Relaxed structures from a DFT study of Bi on Si's site at the intrinsic stacking fault on (111) in Si (Fd-3m)

They can include metastable forms, forms that only their symmetry keeps from distorting, and reference structures, such as a clean host or a free molecule. Many lattices were held, and may come from another functional. Learned potentials proposed many of the starting structures, and made any amorphous part.

A periodic cell with the fault and a point defect at one site (1 Bi and 191 Si atoms), relaxed in r2SCAN:
192
Lattice="11.54 -6.6626 0 0 13.3252 0 0 0 25.1684" pbc="T T T"
Si 5.765 -3.329 2.325
Si 9.617 -3.331 2.329
Si 0 -0.001 2.332
Si 3.848 0 2.329
Si 7.694 -0.001 2.333
Si 1.924 3.332 2.329
Si 5.776 3.334 2.326
Si 9.617 3.33 2.33
Si 0 6.656 2.326
Si 3.847 6.662 2.333
Si 7.693 6.662 2.329
Si 1.924 9.993 2.329
Si 7.687 -4.439 3.101
Si 1.925 -1.111 3.113
Si 5.77 -1.111 3.115
Si 9.617 -1.112 3.116
Si 0.001 2.221 3.113
Si 3.854 2.224 3.102
Si 7.694 2.22 3.116
Si 1.924 5.551 3.116
Si 5.771 5.552 3.116
Si 9.616 5.551 3.113
Si 0 8.876 3.102
Si 3.846 8.884 3.116
Si 7.678 -4.433 5.45
Si 1.927 -1.112 5.467
Si 5.769 -1.109 5.471
Si 9.616 -1.113 5.471
Si 0.001 2.223 5.467
Si 3.862 2.229 5.451
Si 7.696 2.221 5.471
Si 1.924 5.55 5.471
Si 9.614 5.55 5.467
Si 5.772 5.553 5.471
Si 0 8.865 5.451
Si 3.844 8.884 5.471
Si 9.6 -5.543 6.221
Si 1.94 1.119 6.222
Si 0 11.085 6.221
Si 3.848 -2.221 6.256
Si 7.69 -2.221 6.251
Si 5.773 1.112 6.251
Si 9.618 1.106 6.252
Si 0 4.442 6.255
Si 3.85 4.442 6.251
Si 7.693 4.441 6.256
Si 1.923 7.769 6.252
Si 5.768 7.775 6.251
Si 9.576 -5.53 8.567
Si 3.849 -2.222 8.61
Si 7.688 -2.219 8.606
Si 1.965 1.133 8.568
Si 5.775 1.115 8.606
Si 9.618 1.105 8.606
Si 0 4.444 8.61
Si 3.852 4.443 8.606
Si 7.691 4.44 8.611
Si 1.922 7.767 8.606
Si 5.765 7.777 8.606
Si 0 11.057 8.568
Si 0 -0.001 9.119
Si 5.77 -3.331 9.402
Si 9.612 -3.324 9.395
Si 3.857 -0.001 9.396
Si 7.694 0 9.397
Si 1.928 3.339 9.395
Si 5.77 3.332 9.402
Si 9.612 3.324 9.396
Si 0 6.661 9.403
Si 3.847 6.662 9.397
Si 7.684 6.662 9.395
Si 1.929 9.986 9.396
Si 5.767 -3.329 11.774
Si 9.591 -3.274 11.766
Bi -0.001 0.001 11.761
Si 3.91 -0.006 11.766
Si 7.694 0 11.767
Si 5.773 3.333 11.775
Si 9.58 3.28 11.767
Si 1.95 3.388 11.766
Si 0 6.658 11.775
Si 3.847 6.663 11.767
Si 7.63 6.656 11.766
Si 1.961 9.942 11.767
Si 9.391 -5.422 12.65
Si 3.847 -2.221 12.578
Si 7.67 -2.197 12.573
Si 5.803 1.119 12.572
Si 9.608 1.077 12.573
Si 2.148 1.24 12.65
Si 0.001 4.441 12.578
Si 7.694 4.442 12.579
Si 3.87 4.466 12.573
Si 1.932 7.74 12.573
Si 5.737 7.782 12.573
Si 0 10.845 12.649
Si 3.847 -2.221 14.95
Si 7.69 -2.216 14.944
Si 5.777 1.112 14.944
Si 9.615 1.104 14.945
Si 3.851 4.446 14.944
Si 1.925 7.767 14.945
Si 5.764 7.774 14.944
Si 9.587 -5.536 14.99
Si 1.954 1.127 14.99
Si 0.001 4.441 14.95
Si 7.694 4.442 14.95
Si 0.001 11.07 14.99
Si 5.771 -3.331 15.733
Si 9.612 -3.314 15.749
Si 0.001 0 15.701
Si 3.866 -0.005 15.749
Si 7.694 0 15.736
Si 1.929 3.349 15.749
Si 5.77 3.331 15.734
Si 9.604 3.318 15.75
Si 0 6.662 15.734
Si 3.847 6.663 15.736
Si 7.675 6.658 15.749
Si 1.937 9.981 15.749
Si 5.771 -3.331 18.088
Si 9.616 -3.324 18.098
Si 0.001 0 18.068
Si 3.854 -0.003 18.098
Si 7.694 0 18.089
Si 1.925 3.338 18.098
Si 5.77 3.331 18.089
Si 9.612 3.326 18.098
Si 0.001 6.663 18.089
Si 3.847 6.662 18.089
Si 7.687 6.66 18.098
Si 1.93 9.988 18.098
Si 7.693 -4.441 18.872
Si 1.923 -1.11 18.863
Si 5.776 -1.113 18.876
Si 9.617 -1.105 18.876
Si 0.001 2.219 18.863
Si 3.848 2.221 18.872
Si 7.689 2.218 18.876
Si 5.766 5.549 18.876
Si 1.924 5.557 18.876
Si 9.618 5.552 18.863
Si 0.001 8.882 18.873
Si 3.852 8.88 18.876
Si 7.693 -4.442 21.226
Si 1.921 -1.109 21.219
Si 5.773 -1.112 21.228
Si 9.617 -1.109 21.228
Si 0 2.217 21.219
Si 3.848 2.221 21.226
Si 7.692 2.219 21.229
Si 1.924 5.554 21.228
Si 5.769 5.551 21.228
Si 9.62 5.553 21.219
Si 0.001 8.882 21.227
Si 3.849 8.882 21.228
Si 9.618 -5.553 22.006
Si 3.846 -2.22 22.002
Si 7.695 -2.221 22.01
Si 1.923 1.11 22.006
Si 5.77 1.109 22.011
Si 9.617 1.111 22.011
Si 0.001 4.44 22.003
Si 3.846 4.441 22.011
Si 7.695 4.442 22.003
Si 1.924 7.773 22.011
Si 5.771 7.772 22.01
Si 0 11.104 22.007
Si 9.617 -5.553 24.361
Si 3.845 -2.22 24.356
Si 7.694 -2.221 24.363
Si 1.924 1.11 24.361
Si 5.771 1.11 24.364
Si 9.617 1.11 24.364
Si 0.001 4.439 24.356
Si 3.848 4.441 24.364
Si 7.696 4.442 24.357
Si 1.924 7.772 24.364
Si 5.77 7.773 24.364
Si 0 11.104 24.362
Si 5.767 -3.33 25.14
Si 9.618 -3.332 25.144
Si 0.001 0 25.145
Si 3.847 -0.001 25.144
Si 7.694 -0.001 25.148
Si 1.923 3.331 25.144
Si 5.774 3.332 25.141
Si 9.617 3.331 25.144
Si 0.001 6.658 25.141
Si 3.847 6.662 25.148
Si 7.694 6.662 25.144
Si 1.924 9.994 25.144

A periodic cell with the fault and a point defect at one site (1 Bi and 191 Si atoms), relaxed in r2SCAN:
192
Lattice="11.54 -6.6626 0 0 13.3252 0 0 0 25.1684" pbc="T T T"
Si 5.762 -3.327 2.32
Si 9.617 -3.331 2.329
Si 0 0 2.334
Si 3.848 0 2.328
Si 7.694 0 2.33
Si 1.924 3.333 2.328
Si 5.779 3.336 2.319
Si 9.616 3.33 2.328
Si 0 6.653 2.319
Si 3.847 6.663 2.331
Si 7.693 6.662 2.329
Si 1.925 9.993 2.328
Si 7.684 -4.436 3.094
Si 1.924 -1.11 3.115
Si 5.77 -1.11 3.112
Si 9.617 -1.111 3.113
Si 0.001 2.221 3.115
Si 3.857 2.227 3.092
Si 7.695 2.221 3.112
Si 1.924 5.551 3.112
Si 5.771 5.553 3.113
Si 9.617 5.552 3.115
Si 0.001 8.872 3.093
Si 3.846 8.884 3.113
Si 7.67 -4.429 5.442
Si 3.87 2.234 5.44
Si 0 8.856 5.44
Si 1.933 -1.116 5.472
Si 5.772 -1.109 5.467
Si 9.614 -1.11 5.468
Si 0 2.232 5.472
Si 7.694 2.218 5.467
Si 9.607 5.547 5.473
Si 1.927 5.553 5.467
Si 5.769 5.554 5.468
Si 3.846 8.88 5.468
Si 9.593 -5.538 6.202
Si 1.948 1.125 6.201
Si 0 11.075 6.202
Si 3.854 -2.226 6.254
Si 7.691 -2.219 6.253
Si 5.773 1.11 6.252
Si 9.616 1.107 6.252
Si 3.849 4.444 6.252
Si 7.686 4.436 6.254
Si 0 4.451 6.254
Si 1.924 7.77 6.252
Si 5.767 7.773 6.253
Si 9.393 -5.423 8.529
Si 2.146 1.239 8.528
Si 0 10.847 8.528
Si 3.848 -2.223 8.606
Si 7.668 -2.2 8.608
Si 5.801 1.12 8.607
Si 9.61 1.078 8.607
Si 0 4.444 8.607
Si 7.691 4.44 8.607
Si 3.872 4.463 8.607
Si 1.93 7.74 8.607
Si 5.74 7.783 8.608
Si 5.766 -3.33 9.406
Si 9.592 -3.273 9.412
Bi -0.001 0 9.397
Si 3.908 -0.008 9.411
Si 7.693 0 9.406
Si 5.773 3.332 9.405
Si 9.579 3.281 9.412
Si 1.948 3.389 9.411
Si 0 6.66 9.405
Si 3.847 6.662 9.406
Si 7.631 6.654 9.413
Si 1.961 9.943 9.412
Si 5.771 -3.333 11.777
Si 9.615 -3.323 11.783
Si 3.854 -0.003 11.782
Si 7.693 0 11.776
Si 1.925 3.34 11.782
Si 5.769 3.329 11.777
Si 9.611 3.325 11.783
Si 0 6.665 11.777
Si 3.847 6.662 11.776
Si 7.686 6.66 11.784
Si 1.929 9.988 11.783
Si 0 0 12.032
Si 9.578 -5.53 12.608
Si 3.85 -2.223 12.571
Si 7.689 -2.218 12.573
Si 1.961 1.133 12.608
Si 5.774 1.11 12.572
Si 9.615 1.105 12.572
Si 0.001 4.447 12.571
Si 3.851 4.445 12.572
Si 7.689 4.439 12.571
Si 1.925 7.768 12.572
Si 5.765 7.774 12.573
Si -0.001 11.061 12.608
Si 3.846 -2.221 14.944
Si 7.69 -2.219 14.944
Si 5.773 1.111 14.944
Si 9.617 1.107 14.944
Si 0 4.441 14.944
Si 3.85 4.444 14.944
Si 7.694 4.442 14.944
Si 1.924 7.769 14.944
Si 5.767 7.774 14.945
Si 9.602 -5.543 14.975
Si 1.938 1.119 14.974
Si 0 11.087 14.974
Si 5.769 -3.331 15.731
Si 9.614 -3.32 15.741
Si 0 0 15.728
Si 3.857 -0.003 15.739
Si 7.694 0 15.731
Si 1.927 3.342 15.739
Si 5.771 3.331 15.731
Si 9.609 3.323 15.74
Si 0 6.662 15.731
Si 3.847 6.662 15.731
Si 7.683 6.66 15.741
Si 1.931 9.986 15.74
Si 5.771 -3.332 18.085
Si 9.616 -3.327 18.091
Si 0.001 0 18.082
Si 3.852 -0.002 18.09
Si 7.694 0 18.084
Si 1.924 3.336 18.09
Si 5.77 3.331 18.085
Si 9.614 3.329 18.091
Si 0 6.663 18.085
Si 3.847 6.663 18.084
Si 7.69 6.661 18.091
Si 1.927 9.991 18.091
Si 7.693 -4.441 18.869
Si 1.924 -1.111 18.865
Si 5.774 -1.112 18.87
Si 9.617 -1.107 18.871
Si 0.001 2.221 18.865
Si 3.847 2.221 18.868
Si 7.691 2.219 18.87
Si 1.924 5.555 18.87
Si 5.767 5.551 18.871
Si 9.617 5.552 18.866
Si 0 8.883 18.868
Si 3.85 8.882 18.871
Si 7.695 -4.442 21.224
Si 1.923 -1.11 21.219
Si 5.773 -1.112 21.224
Si 9.617 -1.108 21.224
Si 0.001 2.22 21.219
Si 3.847 2.221 21.222
Si 7.692 2.22 21.224
Si 1.924 5.555 21.223
Si 5.769 5.551 21.224
Si 9.618 5.553 21.22
Si 0.001 8.884 21.223
Si 3.849 8.882 21.224
Si 9.619 -5.553 22.006
Si 3.847 -2.22 22.001
Si 7.696 -2.221 22.008
Si 1.923 1.11 22.005
Si 5.769 1.109 22.007
Si 9.617 1.112 22.007
Si 0.001 4.44 22.001
Si 3.846 4.441 22.007
Si 7.695 4.442 22.001
Si 1.924 7.775 22.007
Si 5.772 7.772 22.008
Si 0.001 11.106 22.005
Si 9.618 -5.553 24.361
Si 3.846 -2.22 24.354
Si 7.695 -2.222 24.362
Si 1.924 1.11 24.359
Si 5.77 1.11 24.36
Si 9.617 1.111 24.36
Si 0.001 4.44 24.354
Si 3.846 4.442 24.36
Si 7.696 4.443 24.354
Si 1.924 7.774 24.361
Si 5.772 7.772 24.362
Si 0.001 11.105 24.359
Si 5.767 -3.329 25.137
Si 9.62 -3.332 25.143
Si 0.001 0 25.146
Si 3.846 -0.002 25.142
Si 7.694 0 25.144
Si 1.922 3.331 25.142
Si 5.774 3.333 25.136
Si 9.617 3.333 25.142
Si 0.001 6.659 25.136
Si 3.847 6.663 25.144
Si 7.696 6.661 25.143
Si 1.925 9.996 25.142

A periodic cell with the fault and a point defect at one site (1 Bi and 191 Si atoms), relaxed in r2SCAN:
192
Lattice="11.54 -6.6626 0 0 13.3252 0 0 0 25.1684" pbc="T T T"
Si 5.77 -3.331 2.329
Si 9.602 -3.322 2.308
Si 3.85 -0.002 2.326
Si 7.693 0.001 2.329
Si 1.924 3.335 2.326
Si 5.785 3.34 2.308
Si 9.617 3.331 2.329
Si 0 6.662 2.329
Si 3.847 6.663 2.329
Si 7.694 6.663 2.329
Si 11.537 6.661 2.326
Si 1.923 9.977 2.308
Si 7.692 -4.441 3.111
Si 11.524 -4.432 3.08
Si 5.772 -1.111 3.114
Si 9.615 -1.109 3.111
Si 3.864 2.231 3.081
Si 7.695 2.222 3.111
Si 1.924 5.555 3.114
Si 5.771 5.553 3.111
Si 9.614 5.551 3.114
Si 0 8.882 3.111
Si 3.847 8.882 3.111
Si 1.923 12.196 3.08
Si 11.5 -4.418 5.427
Si 3.887 2.244 5.428
Si 1.923 12.169 5.427
Si 7.692 -4.441 5.467
Si 5.777 -1.114 5.469
Si 9.615 -1.109 5.467
Si 7.696 2.222 5.467
Si 9.61 5.548 5.469
Si 1.923 5.561 5.469
Si 5.772 5.554 5.467
Si 0 8.882 5.467
Si 3.847 8.882 5.467
Si 1.923 1.111 5.98
Si 3.855 -2.224 6.253
Si 7.699 -2.224 6.259
Si 5.777 1.105 6.253
Si 9.617 1.111 6.254
Si 7.688 4.439 6.259
Si 11.531 4.439 6.253
Si 0.002 4.451 6.253
Si 3.845 4.451 6.253
Si 1.923 7.78 6.259
Si 5.77 7.773 6.254
Si 9.61 7.767 6.253
Si 7.696 -2.222 8.614
Si 11.503 -2.172 8.608
Bi 1.923 1.111 8.61
Si 5.83 1.118 8.607
Si 9.617 1.111 8.608
Si 7.691 4.44 8.614
Si 11.517 4.386 8.607
Si 3.884 4.49 8.607
Si 1.923 7.776 8.614
Si 5.77 7.773 8.608
Si 9.556 7.781 8.608
Si 3.87 11.048 8.608
Si 9.616 -3.331 9.415
Si 7.723 -0.008 9.409
Si 11.532 0.031 9.409
Si 5.771 3.332 9.415
Si 9.594 3.31 9.409
Si 3.854 6.693 9.409
Si 7.663 6.654 9.409
Si 1.923 9.993 9.415
Si 5.793 9.972 9.409
Si 4.073 -0.13 9.494
Si 1.923 3.593 9.494
Si 11.314 6.532 9.494
Si 9.618 -3.332 11.786
Si 3.877 -0.017 11.83
Si 7.699 -0.001 11.78
Si 11.538 0.005 11.781
Si 5.77 3.331 11.786
Si 9.613 3.327 11.781
Si 1.924 3.366 11.83
Si 11.511 6.646 11.83
Si 3.849 6.668 11.78
Si 7.688 6.662 11.781
Si 1.923 9.995 11.786
Si 5.774 9.99 11.78
Si 1.924 1.111 12.544
Si 7.693 -2.221 12.572
Si 11.526 -2.208 12.59
Si 5.789 1.116 12.59
Si 9.617 1.11 12.575
Si 7.694 4.442 12.572
Si 11.536 4.423 12.59
Si 3.861 4.455 12.59
Si 1.923 7.773 12.572
Si 5.77 7.773 12.575
Si 9.598 7.778 12.59
Si 3.851 11.086 12.59
Si 7.693 -2.22 14.945
Si 1.924 1.11 14.928
Si 9.617 1.11 14.945
Si 7.695 4.443 14.945
Si 1.924 7.772 14.945
Si 5.771 7.773 14.945
Si 11.535 -2.216 14.956
Si 5.778 1.113 14.956
Si 3.853 4.447 14.956
Si 9.61 7.775 14.957
Si -0.001 11.097 14.957
Si 3.848 11.097 14.956
Si 5.774 -3.334 15.736
Si 9.613 -3.329 15.739
Si 0.001 0 15.725
Si 3.847 0.001 15.725
Si 7.698 -0.002 15.736
Si 1.924 3.331 15.724
Si 5.774 3.334 15.738
Si 9.614 3.328 15.736
Si 0 6.667 15.736
Si 3.848 6.667 15.736
Si 7.689 6.661 15.736
Si 1.924 9.99 15.739
Si 5.772 -3.332 18.088
Si 9.615 -3.33 18.09
Si 0.003 0.002 18.08
Si 3.844 0.002 18.079
Si 7.695 -0.001 18.087
Si 1.923 3.328 18.079
Si 5.772 3.332 18.09
Si 9.616 3.331 18.088
Si 0 6.664 18.088
Si 3.847 6.664 18.087
Si 7.692 6.662 18.088
Si 1.924 9.992 18.09
Si 7.693 -4.442 18.87
Si 1.924 -1.11 18.865
Si 5.769 -1.109 18.862
Si 9.617 -1.11 18.87
Si 0 2.221 18.865
Si 3.847 2.221 18.865
Si 7.694 2.22 18.87
Si 1.924 5.55 18.862
Si 5.77 5.553 18.87
Si 9.619 5.553 18.862
Si 0 8.884 18.87
Si 3.848 8.884 18.87
Si 7.693 -4.442 21.223
Si 1.924 -1.11 21.22
Si 5.768 -1.109 21.215
Si 9.617 -1.109 21.223
Si 0.001 2.221 21.221
Si 3.846 2.221 21.22
Si 7.694 2.221 21.223
Si 1.924 5.549 21.215
Si 5.771 5.553 21.223
Si 9.62 5.554 21.216
Si 0 8.883 21.223
Si 3.847 8.883 21.223
Si 9.617 -5.552 22.003
Si 3.847 -2.22 22.003
Si 7.69 -2.218 21.999
Si 1.924 1.111 22.004
Si 5.77 1.11 22.002
Si 9.617 1.111 22.007
Si 0.001 4.442 22.003
Si 3.846 4.442 22.002
Si 7.697 4.444 21.999
Si 1.924 7.769 21.999
Si 5.77 7.773 22.007
Si 0 11.105 22.003
Si 9.616 -5.552 24.357
Si 3.847 -2.221 24.356
Si 7.688 -2.217 24.352
Si 1.924 1.111 24.36
Si 5.771 1.111 24.356
Si 9.617 1.111 24.361
Si 0 4.443 24.356
Si 3.847 4.443 24.356
Si 7.699 4.445 24.351
Si 1.923 7.767 24.351
Si 5.77 7.773 24.361
Si 0 11.104 24.356
Si 5.77 -3.331 25.142
Si 9.61 -3.327 25.128
Si -0.001 0 25.14
Si 3.848 0 25.14
Si 7.693 0 25.142
Si 1.924 3.333 25.14
Si 5.777 3.335 25.128
Si 9.617 3.332 25.142
Si 0 6.662 25.142
Si 3.847 6.662 25.142
Si 7.694 6.663 25.142
Si 1.924 9.987 25.128

A periodic cell with the fault and a point defect at one site (1 Bi and 191 Si atoms), relaxed in r2SCAN:
192
Lattice="11.54 -6.6626 0 0 13.3252 0 0 0 25.1684" pbc="T T T"
Si 9.593 -3.317 2.298
Si 3.855 -0.004 2.328
Si 7.694 0.003 2.326
Si 11.538 0 2.326
Si 1.923 3.341 2.328
Si 5.794 3.345 2.299
Si 9.618 3.33 2.326
Si 3.849 6.662 2.326
Si 7.693 6.665 2.326
Si 11.532 6.659 2.328
Si 1.923 9.967 2.299
Si 5.768 9.993 2.326
Si 7.69 -4.44 3.111
Si 11.515 -4.427 3.059
Si 5.776 -1.114 3.113
Si 9.614 -1.107 3.111
Si 3.872 2.235 3.059
Si 7.697 2.222 3.112
Si 11.539 2.218 3.111
Si 9.611 5.549 3.113
Si 1.923 5.56 3.113
Si 5.773 5.555 3.111
Si 3.848 8.88 3.112
Si 1.924 12.187 3.059
Si 11.318 -4.313 5.385
Si 4.069 2.35 5.385
Si 1.924 11.959 5.385
Si 5.773 -1.112 5.467
Si 9.593 -1.09 5.468
Si 7.723 2.232 5.468
Si 11.534 2.191 5.468
Si 1.923 5.556 5.467
Si 5.794 5.573 5.468
Si 9.614 5.551 5.467
Si 3.852 8.854 5.468
Si 7.665 8.894 5.468
Bi 1.924 1.111 6.249
Si 7.691 -2.219 6.264
Si 11.517 -2.164 6.27
Si 5.83 1.102 6.27
Si 9.617 1.111 6.263
Si 7.696 4.444 6.264
Si 11.503 4.394 6.27
Si 3.87 4.499 6.27
Si 1.923 7.771 6.264
Si 5.77 7.774 6.263
Si 9.557 7.765 6.27
Si 3.884 11.057 6.27
Si 9.611 -5.544 8.624
Si 7.688 -2.218 8.618
Si 11.53 -2.219 8.624
Si 5.776 1.119 8.624
Si 9.617 1.111 8.617
Si 3.857 4.443 8.624
Si 7.698 4.445 8.618
Si 1.924 7.768 8.618
Si 5.77 7.773 8.617
Si 0.004 11.095 8.624
Si 3.843 11.095 8.624
Si 1.924 1.111 8.872
Si 9.61 -3.327 9.414
Si 3.885 -0.022 9.448
Si 7.696 0.001 9.409
Si 11.538 0.002 9.409
Si 5.777 3.336 9.414
Si 9.616 3.329 9.409
Si 1.923 3.376 9.448
Si 11.502 6.641 9.448
Si 3.849 6.665 9.409
Si 7.691 6.664 9.409
Si 1.924 9.986 9.414
Si 5.771 9.991 9.409
Si 5.771 -3.333 11.781
Si 9.616 -3.331 11.784
Si 3.862 -0.009 11.812
Si 7.696 0 11.781
Si 1.923 3.349 11.812
Si 5.771 3.332 11.785
Si 9.616 3.33 11.781
Si -0.001 6.665 11.781
Si 3.848 6.664 11.781
Si 7.692 6.663 11.781
Si 11.525 6.654 11.813
Si 1.924 9.993 11.785
Si 7.693 -2.22 12.571
Si 11.532 -2.214 12.582
Si 1.924 1.111 12.569
Si 5.78 1.114 12.582
Si 9.617 1.111 12.569
Si 3.855 4.449 12.582
Si 7.694 4.442 12.571
Si 11.539 4.432 12.582
Si 1.924 7.772 12.571
Si 5.77 7.773 12.569
Si 9.607 7.777 12.582
Si 3.849 11.094 12.582
Si 7.692 -2.22 14.943
Si 1.924 1.111 14.941
Si 9.617 1.111 14.941
Si 7.695 4.443 14.943
Si 1.923 7.772 14.943
Si 5.77 7.773 14.941
Si 9.614 -5.55 14.95
Si 11.536 -2.219 14.95
Si 5.774 1.113 14.95
Si 3.85 4.444 14.95
Si 0 11.101 14.95
Si 3.847 11.101 14.95
Si 5.772 -3.333 15.731
Si 9.614 -3.329 15.734
Si 0 0 15.727
Si 3.847 0 15.727
Si 7.696 0 15.731
Si 1.923 3.332 15.727
Si 5.773 3.333 15.734
Si 9.615 3.33 15.731
Si -0.001 6.665 15.731
Si 3.848 6.665 15.731
Si 7.691 6.662 15.73
Si 1.924 9.991 15.734
Si 5.771 -3.332 18.083
Si 9.616 -3.33 18.086
Si 0.002 0.001 18.08
Si 3.845 0.001 18.08
Si 7.695 0 18.083
Si 1.923 3.33 18.08
Si 5.771 3.332 18.086
Si 9.616 3.331 18.082
Si 0 6.664 18.083
Si 3.847 6.664 18.083
Si 7.692 6.663 18.082
Si 1.923 9.993 18.086
Si 7.693 -4.442 18.866
Si 1.923 -1.11 18.864
Si 5.769 -1.109 18.859
Si 9.617 -1.109 18.866
Si 0 2.221 18.864
Si 3.846 2.221 18.864
Si 7.694 2.221 18.866
Si 1.924 5.551 18.859
Si 5.77 5.553 18.866
Si 9.618 5.553 18.859
Si -0.001 8.884 18.866
Si 3.848 8.884 18.866
Si 7.693 -4.441 21.219
Si 1.923 -1.109 21.219
Si 5.767 -1.108 21.212
Si 9.616 -1.109 21.219
Si 0 2.221 21.219
Si 3.846 2.221 21.219
Si 7.694 2.221 21.219
Si 1.923 5.55 21.212
Si 5.77 5.553 21.219
Si 9.619 5.554 21.212
Si 0 8.884 21.219
Si 3.847 8.884 21.219
Si 9.617 -5.553 22
Si 3.847 -2.22 22
Si 7.689 -2.218 21.994
Si 1.923 1.111 22.003
Si 5.77 1.11 22
Si 9.617 1.111 22.003
Si 0.001 4.443 22
Si 3.846 4.443 22
Si 7.698 4.445 21.994
Si 1.923 7.769 21.994
Si 5.77 7.774 22.003
Si -0.001 11.106 22
Si 7.684 -2.215 24.345
Si 7.702 4.448 24.345
Si 1.923 7.763 24.345
Si 9.616 -5.551 24.354
Si 3.847 -2.222 24.354
Si 1.923 1.111 24.36
Si 5.771 1.111 24.354
Si 9.616 1.111 24.357
Si -0.001 4.443 24.354
Si 3.847 4.443 24.354
Si 5.77 7.774 24.357
Si 0 11.104 24.354
Si 5.769 -3.331 25.139
Si 9.606 -3.324 25.119
Si 0 0 25.14
Si 3.847 0 25.139
Si 7.693 0.002 25.139
Si 1.923 3.332 25.14
Si 5.781 3.338 25.119
Si 9.618 3.332 25.139
Si -0.001 6.662 25.139
Si 3.847 6.662 25.139
Si 7.694 6.664 25.139
Si 1.923 9.982 25.119
